Relaxed structures: amorphous Si oxynitride with 90% N

A learned potential made each cell by melting and quenching, and DFT then relaxed it at 0 K.

A cell of the glass, with its volume free (N52O6Si42), relaxed in r2SCAN+rVV10:
100
Lattice="10.4076 0 0 0 10.4076 0 0 0 10.4076" pbc="T T T"
N 8.242 2.193 0.241
Si 3.091 10.36 0.195
N 8.512 6.582 0.304
N 0.759 7.014 0.338
N 4.746 9.867 0.38
N 0.701 2.236 0.533
N 3.101 5.226 0.715
Si 1.059 8.69 0.78
Si 9.502 2.634 1.118
N 6.73 4.725 1.178
N 5.296 1.933 1.258
Si 2.016 6.434 1.332
O 10.03 9.323 1.299
Si 8.26 5.483 1.626
N 2.252 0.114 1.748
Si 5.693 0.188 1.699
N 7.306 10.229 1.735
N 9.445 4.216 1.829
N 2.384 8.056 1.837
Si 1.292 1.517 1.945
Si 5.862 3.407 1.947
Si 2.903 4.243 2.161
Si 8.849 10.041 2.24
N 1.549 5.292 2.503
N 10.002 1.324 2.648
N 2.322 2.686 2.65
N 4.534 4.119 2.824
Si 2.99 9.365 2.832
O 6.963 2.897 2.982
Si 10.348 5.084 3.012
N 4.683 9.913 3.023
N 9.1 6.332 3.082
N 8.869 9.298 3.827
Si 2.726 2.45 4.301
Si 8.904 7.621 4.266
Si 10.05 1.671 4.403
N 2.124 9.331 4.379
Si 7.055 2.369 4.483
Si 4.756 4.198 4.513
O 2.114 6.535 4.511
Si 5.085 0.132 4.588
N 0.247 4.526 4.602
N 6.775 0.703 4.703
N 8.7 2.793 4.711
N 3.721 1.176 4.904
N 1.298 1.71 4.898
O 5.541 5.523 4.91
N 7.338 7.39 4.944
N 3.112 3.982 4.989
O 5.779 3.098 5.204
Si 1.788 5.068 5.164
Si 1.614 7.903 5.21
Si 8.222 10.204 5.196
Si 2.252 0.355 5.411
Si 9.348 4.04 5.601
N 10.261 7.662 5.599
N 9.603 0.664 5.739
Si 6.799 6.014 5.792
N 4.982 9.312 5.783
Si 6.402 8.356 6.095
N 8.16 5.056 6.319
N 2.7 7.777 6.576
N 7.714 9.328 6.59
N 1.516 5.288 6.814
N 10.079 3.283 6.972
N 5.969 6.953 6.988
Si 3.725 9.096 6.969
N 2.398 10.236 7.043
Si 9.811 1.616 7.257
Si 9.899 7.801 7.297
Si 2.216 6.591 7.615
Si 0.773 4.234 7.909
N 8.35 1.219 8.035
N 9.964 9.349 8.047
Si 8.484 4.99 8.052
Si 8.303 9.914 8.101
O 0.773 7.182 8.245
N 0.714 1.33 8.343
N 8.7 6.9 8.296
Si 1.141 10.09 8.323
Si 4.991 7.073 8.396
N 4.637 8.796 8.39
N 3.532 6.14 8.577
N 7.305 3.992 8.784
N 2.074 3.735 8.889
N 9.995 4.879 8.944
N 5.936 1.231 9.081
Si 7.503 2.155 9.198
N 7.266 9.111 9.273
Si 5.683 9.895 9.344
Si 1.637 2.207 9.51
Si 3.365 4.705 9.54
N 6.066 6.504 9.588
Si 7.53 7.415 9.572
N 4.819 3.816 9.7
Si 9.967 6.422 9.711
N 3.161 1.483 9.839
N 1.814 9.492 9.798
Si 6.261 4.792 9.925
Si 4.769 2.107 10.029

A cell of the glass, with its volume free (N52O6Si42), relaxed in r2SCAN+rVV10:
100
Lattice="10.3545 0 0 0 10.3545 0 0 0 10.3545" pbc="T T T"
N 7.347 5.495 0.031
Si 6.501 9.432 0.238
N 7.856 0.049 0.472
Si 1.077 0.897 0.595
Si 9.754 2.73 0.721
Si 10.276 5.781 0.698
O 4.854 2.034 0.752
N 6.505 7.863 0.923
N 3.188 8.151 1.015
Si 7.608 6.638 1.281
N 9.319 7.059 1.32
N 5.135 9.846 1.258
N 9.607 4.316 1.375
Si 2.634 4.674 1.425
N 1.447 5.925 1.419
N 2.452 0.888 1.513
N 9.989 1.193 1.559
Si 4.906 8.173 1.556
Si 4.2 0.823 1.681
Si 8.571 0.278 2.071
O 3.93 5.405 2.056
Si 2.17 7.273 2.086
N 2.074 3.474 2.557
N 0.993 8.431 2.555
Si 9.725 7.987 2.705
Si 8.776 4.591 2.893
N 7.64 5.952 2.916
O 5.063 7.302 2.891
N 8.568 9.125 2.931
Si 2.363 1.798 3.001
O 7.813 3.356 3.192
N 3.834 1.052 3.416
N 7.738 0.831 3.482
Si 4.238 6.038 3.647
N 2.726 6.987 3.735
Si 1.169 3.749 4.025
N 10.112 4.731 3.987
Si 1.551 8.11 4.178
N 1.251 1.965 4.333
Si 7.413 2.239 4.29
O 4.296 4.494 4.287
N 5.604 9.579 4.32
Si 7.407 9.643 4.309
Si 7.182 6.432 4.527
N 5.767 2.155 4.636
N 10.189 7.498 4.678
Si 4.875 0.692 4.769
N 7.401 8.031 5.033
N 5.397 6.496 5.113
O 1.797 4.669 5.23
N 1.511 9.399 5.203
Si 4.862 3.366 5.337
Si 9.828 5.865 5.302
Si 5.687 8.248 5.399
Si 1.018 0.706 5.486
N 8.159 5.432 5.519
N 9.736 0.162 5.677
N 8.275 2.54 5.806
Si 10.258 8.891 5.85
N 3.41 2.914 6.18
N 7.187 10.353 6.304
N 5.976 4.133 6.383
N 4.485 0.62 6.519
Si 7.704 4.04 6.473
Si 8.508 0.97 6.597
Si 2.489 4.27 6.637
Si 5.262 5.64 6.707
N 0.12 5.967 6.883
N 5.029 8.535 6.897
N 1.553 0.894 7.154
Si 3.236 1.522 7.194
N 3.573 5.454 7.327
Si 5.867 10.241 7.448
N 0.032 8.648 7.563
N 1.322 3.829 7.856
N 6.321 6.308 7.871
N 8.516 4.145 8.021
Si 10.155 4.711 8.047
Si 0.466 7.087 8.165
Si 0.383 10.324 8.179
N 9.162 0.794 8.254
Si 5.502 7.764 8.309
N 6.323 1.312 8.687
N 3.477 2.099 8.819
N 2.058 7.32 8.917
N 6.115 9.194 8.947
Si 3.21 5.934 8.999
Si 2.131 3.152 9.25
N 5.863 3.873 9.313
N 10.26 5.869 9.338
Si 7.904 1.129 9.45
Si 5.905 5.582 9.428
Si 5.119 2.329 9.474
Si 7.618 3.98 9.539
N 4.609 6.716 9.565
N 1.2 9.928 9.765
N 2.842 4.524 10.04
Si 2.244 8.581 10.021
N 0.867 2.433 10.156
N 8.273 2.609 10.256

A cell of the glass, with its volume free (N52O6Si42), relaxed in r2SCAN+rVV10:
100
Lattice="10.333 0 0 0 10.333 0 0 0 10.333" pbc="T T T"
O 5.946 0.061 0.272
N 7.543 6.45 0.317
N 2.326 7.663 0.366
Si 4.331 10.224 0.351
N 3.6 1.382 0.544
N 3.133 3.769 0.507
N 8.591 3.56 0.841
Si 8.888 10.114 0.755
Si 8.662 7.603 0.976
Si 1.709 4.477 1.079
N 4.945 6.682 1.242
Si 8.142 5.203 1.366
Si 3.569 7.722 1.456
Si 3.881 2.664 1.616
N 4.235 9.299 1.715
N 9.581 0.953 1.847
N 9.475 6.259 1.773
O 5.419 3.067 1.911
N 0.833 3.189 1.922
N 8.077 9.004 1.873
Si 9.544 2.675 1.982
N 1.877 5.425 2.523
O 1.349 9.623 2.528
N 6.968 5.226 2.632
Si 5.769 6.531 2.777
Si 0.291 6.081 3.022
Si 0.072 0.136 3.096
O 3.173 2.609 3.091
Si 5.823 4.057 3.138
N 3.222 7.516 3.127
Si 4.996 9.463 3.248
Si 1.585 2.725 3.44
N 6.116 8.082 3.426
O 9.051 3.184 3.488
N 6.299 0.32 3.612
N 4.704 5.327 3.638
Si 3.076 5.947 3.718
N 0.765 7.496 3.735
Si 2.099 8.734 3.74
Si 7.476 9.281 3.668
N 9.223 9.546 4.029
N 0.887 1.306 4.07
N 3.584 9.692 4.24
Si 9.833 4.3 4.45
N 6.037 3.21 4.564
N 1.145 3.742 4.758
Si 10.178 8.331 4.841
Si 6.279 1.512 4.92
N 1.191 9.29 5.325
N 2.586 6.029 5.418
Si 1.123 0.656 5.612
N 9.241 7.157 5.583
N 7.166 9.126 5.563
Si 5.219 4.268 5.785
N 4.955 1.044 5.933
N 3.629 3.518 5.918
Si 2.159 4.415 5.944
Si 3.904 9.995 5.857
N 8.99 4.377 5.967
N 7.702 1.521 6.062
Si 7.983 7.942 6.429
N 4.957 5.86 6.521
N 2.655 0.726 6.671
Si 3.555 6.873 6.655
N 4.22 8.549 6.715
Si 3.862 2.062 6.772
Si 7.992 3.124 6.779
Si 9.151 5.933 6.813
Si 7.615 10.265 6.808
N 0.268 1.325 6.942
N 6.359 3.738 7.051
N 7.573 6.471 7.213
N 1.269 4.324 7.452
N 8.809 9.124 7.455
Si 6.053 6.083 7.806
Si 0.384 2.826 7.886
N 6.345 10.183 8.025
Si 1.414 0.533 8.051
N 10.156 6.651 8.121
N 2.599 6.823 8.137
Si 5.117 8.946 8.189
N 9.025 3.143 8.271
N 4.113 2.628 8.386
Si 1.248 5.74 8.525
N 1.165 9.254 8.517
Si 5.618 3.5 8.61
Si 9.936 8.427 8.56
N 5.655 7.475 8.799
N 1.464 1.973 9.037
N 5.721 5.069 9.196
Si 2.507 8.301 9.178
N 3.82 9.495 9.2
Si 6.747 0.744 9.409
N 6.61 2.441 9.417
Si 2.992 2.469 9.68
Si 8.27 2.635 9.746
N 8.402 0.878 9.877
O 1.035 5.083 10.041
Si 5.881 6.469 10.187
N 9.448 8.663 10.21

A cell of the glass, with its volume free (N54O5Si43), relaxed in r2SCAN+rVV10:
102
Lattice="10.4164 0 0 0 10.4164 0 0 0 10.4164" pbc="T T T"
Si 5.459 0.304 0.368
N 5.561 2.039 0.469
N 1.942 4.436 0.487
N 3.584 6.914 0.657
N 8.753 8.637 0.659
O 7.045 0.268 0.921
N 7.554 4.009 0.892
Si 5.314 7.007 0.893
Si 9.881 7.304 0.869
Si 2.777 1.264 1.004
Si 7.173 2.299 1.018
N 1.316 0.524 1.313
N 4.106 0.102 1.372
N 5.893 8.526 1.541
Si 7.512 9.246 1.584
N 8.952 6.19 1.827
N 0.869 7.067 1.892
Si 7.508 5.252 2.04
Si 2.113 4.202 2.127
N 5.849 5.871 2.066
Si 2.602 7.053 2.126
N 2.908 2.652 2.189
Si 4.635 9.328 2.494
Si 0.825 0.663 2.842
N 7.167 2.076 2.833
N 3.118 5.488 2.806
N 0.595 4.452 2.952
Si 10.336 6.063 2.964
N 3.281 8.397 2.957
N 8.174 9.777 3.042
N 9.973 1.742 3.269
Si 8.425 1.071 3.429
Si 4.764 5.402 3.372
N 7.487 4.642 3.665
Si 3.394 2.63 3.837
N 4.852 3.681 3.876
N 5.535 9.763 3.936
Si 0.194 3.211 4.049
Si 6.531 3.244 3.97
N 1.401 10.273 4.224
Si 2.315 8.757 4.369
Si 7.184 9.677 4.438
N 9.565 6.48 4.458
N 1.701 2.616 4.606
N 3.671 1.216 4.717
N 1.472 7.421 4.665
Si 8.555 5.219 4.884
N 5.083 6.31 4.875
N 8 0.705 5.04
O 9.482 3.826 5.089
Si 4.552 10.285 5.224
Si 1.999 1.087 5.332
N 7.392 8.449 5.577
Si 0.171 7.291 5.651
N 3.401 9.14 5.672
O 2.822 4.643 5.83
N 6.661 2.919 5.902
Si 6.32 7.097 5.91
Si 4.153 5.566 6.149
N 7.558 5.766 6.154
Si 8.027 1.687 6.412
N 5.334 0.508 6.538
N 10.029 8.87 6.543
Si 5.101 2.202 6.752
Si 8.335 9.079 6.9
N 1.607 0.859 7.029
O 3.561 2.575 7.006
Si 6.914 4.429 6.974
N 0.499 6.294 7.032
N 3.22 6.536 7.115
Si 3.463 8.16 7.081
Si 1.928 5.253 7.16
N 5.374 7.969 7.214
N 5.312 4.933 7.255
N 9.154 2.378 7.416
N 7.705 0.322 7.569
Si 0.762 9.832 7.574
Si 2.33 2.164 8.039
N 1.976 8.641 8.003
Si 6.043 0.453 8.071
N 1.515 3.662 8.067
N 5.65 2.122 8.363
Si 1.046 7.211 8.434
N 7.896 8.324 8.386
N 7.274 4.469 8.647
Si 8.952 1.238 8.655
Si 6.191 8.195 8.709
Si 5.741 5.247 8.939
N 10.008 10.259 8.851
N 1.903 5.87 9.026
N 5.593 9.783 9.298
Si 9.191 8.804 9.441
Si 0.984 4.436 9.499
N 10.322 7.544 9.626
N 3.081 1.846 9.677
Si 4.632 2.715 9.668
O 9.827 4.48 9.75
N 5.927 6.804 9.706
Si 8.351 3.808 9.801
N 4.474 4.457 9.78
N 8.365 2.076 10.047
Si 3.129 5.483 10.207

A cell of the glass, with its volume free (N52O6Si42), relaxed in r2SCAN+rVV10:
100
Lattice="10.3603 0 0 0 10.3603 0 0 0 10.3603" pbc="T T T"
Si 6.988 0.032 0.113
Si 2.03 5.646 0.087
Si 0.859 8.426 0.212
O 3.466 1.012 0.411
Si 4.866 5.817 0.441
N 10.112 2.363 0.515
Si 6.122 3.043 0.742
N 7.756 3.528 0.942
N 1.411 7.032 1.049
N 0.373 9.846 1.125
N 8.172 0.548 1.248
N 3.345 5.565 1.161
Si 9.79 0.953 1.323
Si 0.91 3.383 1.263
Si 8.784 4.946 1.291
Si 5.241 8.09 1.311
N 6.377 9.326 1.416
Si 3.556 1.773 1.837
N 5.672 6.475 1.786
N 4.991 2.75 2.056
Si 2.796 6.918 2.095
N 10.254 4.5 2.175
N 3.777 8.357 2.159
N 2.138 2.738 2.274
N 8.217 6.138 2.353
Si 7.591 9.908 2.533
Si 0.181 9.657 2.818
O 3.633 0.583 2.93
N 10.126 0.996 3.113
Si 6.631 6.021 3.065
N 8.969 8.967 3.061
Si 3.311 9.447 3.383
Si 8.644 7.391 3.493
N 1.582 9.088 3.536
Si 5.124 3.332 3.672
N 2.501 6.534 3.738
N 6.407 4.457 3.817
Si 10.162 5.103 3.818
O 7.021 0.229 3.9
Si 2.231 3.179 3.962
N 10.22 6.864 4.047
N 6.915 7.464 4.053
N 3.668 4.045 4.243
Si 1.328 7.61 4.398
Si 0.265 1.554 4.606
O 5.323 2.029 4.642
N 0.891 4.072 4.679
N 1.981 1.699 4.783
N 8.837 5.067 4.904
Si 3.431 5.633 4.867
N 4.103 9.059 4.913
Si 6.663 1.236 5.128
Si 5.546 7.972 5.125
Si 7.41 4.202 5.216
N 4.859 6.406 5.344
N 7.699 2.552 5.6
O 1.565 8.196 5.885
N 10.334 1.377 6.236
N 2.391 5.669 6.241
Si 2.969 8.978 6.292
Si 1.126 4.538 6.418
Si 1.78 1.597 6.495
Si 8.756 5.88 6.488
N 7.137 5.314 6.555
N 6.755 0.529 6.723
N 6.113 8.085 6.786
Si 5.767 6.258 6.851
N 2.435 0.078 7.034
N 1.858 3.209 7.169
Si 7.292 2.165 7.307
N 10.164 5.22 7.305
N 3.505 7.949 7.541
Si 3.138 6.302 7.616
N 8.744 7.203 7.617
Si 6.27 9.557 7.746
N 6.124 3.126 7.757
Si 9.93 1.221 7.919
N 4.618 5.486 7.901
N 10.088 9.889 8.198
N 8.65 2.209 8.476
Si 1.461 10.147 8.474
Si 4.994 3.903 8.562
Si 8.981 8.635 8.577
N 1.119 1.458 8.755
Si 9.69 6.183 8.768
N 4.811 10.002 8.761
N 3.78 2.639 8.868
Si 2.085 2.904 8.866
O 2.151 6.143 8.905
N 7.474 9.458 9.036
Si 3.808 8.601 9.102
Si 4.531 1.209 9.497
N 2.163 9.063 9.568
N 9.937 7.682 9.684
Si 8.853 3.187 9.93
N 9.203 4.961 9.913
N 4.732 7.51 10.095
N 6.071 1.51 10.208
N 1.587 4.008 10.151
N 5.459 4.375 10.163
